Relaxed point defects in SrLa3Al4O12 (P4/mmm)

Each is one defect in a periodic cell, named by the atoms that it adds and removes. Nearby atoms may have rearranged, and its site needn't be the most stable one. Unless it was free, the lattice is the bulk crystal's, which may come from another functional.

One O vacancy (Al16La12O47Sr4), relaxed in r2SCAN:
79
Lattice="-5.3613 -5.3613 7.5786 -5.3613 5.3613 7.5786 -21.4454 0 15.1571" pbc="T T T"
O -1.354 -1.351 1.912
O -2.703 -0.02 3.789
Al -5.361 -2.681 5.685
O -4.007 -1.355 5.654
Al -5.361 2.681 5.71
O -5.361 -2.681 7.536
Sr -10.723 -0.011 7.603
O -8.042 0 7.579
Sr -5.361 0.011 7.554
La -7.999 2.681 7.622
Al -8.043 -5.359 9.475
O -9.362 -4.005 9.489
O -9.362 -1.357 9.489
Al -13.403 -0.002 9.475
Al -8.043 -0.002 9.475
O -12.077 1.355 9.503
O -9.369 1.355 9.503
O -6.715 1.351 9.491
Al -10.723 2.681 9.473
O -9.369 4.007 9.503
La -13.305 -2.681 11.368
O -10.723 -2.681 11.368
La -8.141 -2.681 11.368
O -13.381 0.02 11.368
La -10.723 0.029 11.368
O -8.064 0.02 11.368
La -13.374 2.681 11.368
O -10.723 2.681 11.368
La -8.072 2.681 11.368
La -10.723 5.332 11.368
O -14.785 -1.394 13.098
O -12.083 -4.005 13.246
O -12.083 -1.357 13.246
O -14.73 1.351 13.245
O -12.077 1.355 13.232
O -9.369 1.355 13.232
O -14.73 4.01 13.245
O -12.077 4.007 13.232
Al -13.403 -5.359 13.261
Al -13.403 -0.002 13.261
Al -16.084 2.681 13.283
Al -16.084 -2.681 13.448
Sr -10.723 -0.011 15.133
La -13.446 2.681 15.114
La -18.807 -2.681 15.201
O -16.084 -2.681 15.2
O -18.765 0 15.157
Sr -16.084 0.011 15.181
O -13.403 0 15.157
O -16.084 2.681 15.154
Al -16.084 2.681 17.025
O -20.092 -4.01 17.069
O -20.092 -1.351 17.069
O -17.438 -1.355 17.082
Al -18.764 0.002 17.053
O -17.445 1.357 17.068
O -17.445 4.005 17.068
O -22.745 1.394 17.216
O -20.146 1.394 17.216
O -20.146 3.968 17.216
La -21.445 -5.261 18.946
O -21.445 -2.681 18.946
La -21.445 -0.1 18.946
O -18.742 -0.02 18.946
O -22.745 1.394 20.677
O -20.146 1.394 20.677
O -22.745 3.968 20.677
O -22.799 -4.01 20.824
O -22.799 -1.351 20.824
Al -24.127 0.002 20.84
O -25.446 1.357 20.825
O -25.446 4.005 20.825
Al -24.127 5.359 20.84
La -24.083 -2.681 22.692
O -24.126 0 22.736
O -26.807 2.681 22.738
Al -26.807 -2.681 24.445
Al -26.807 2.681 24.609
O -28.106 -1.394 24.795
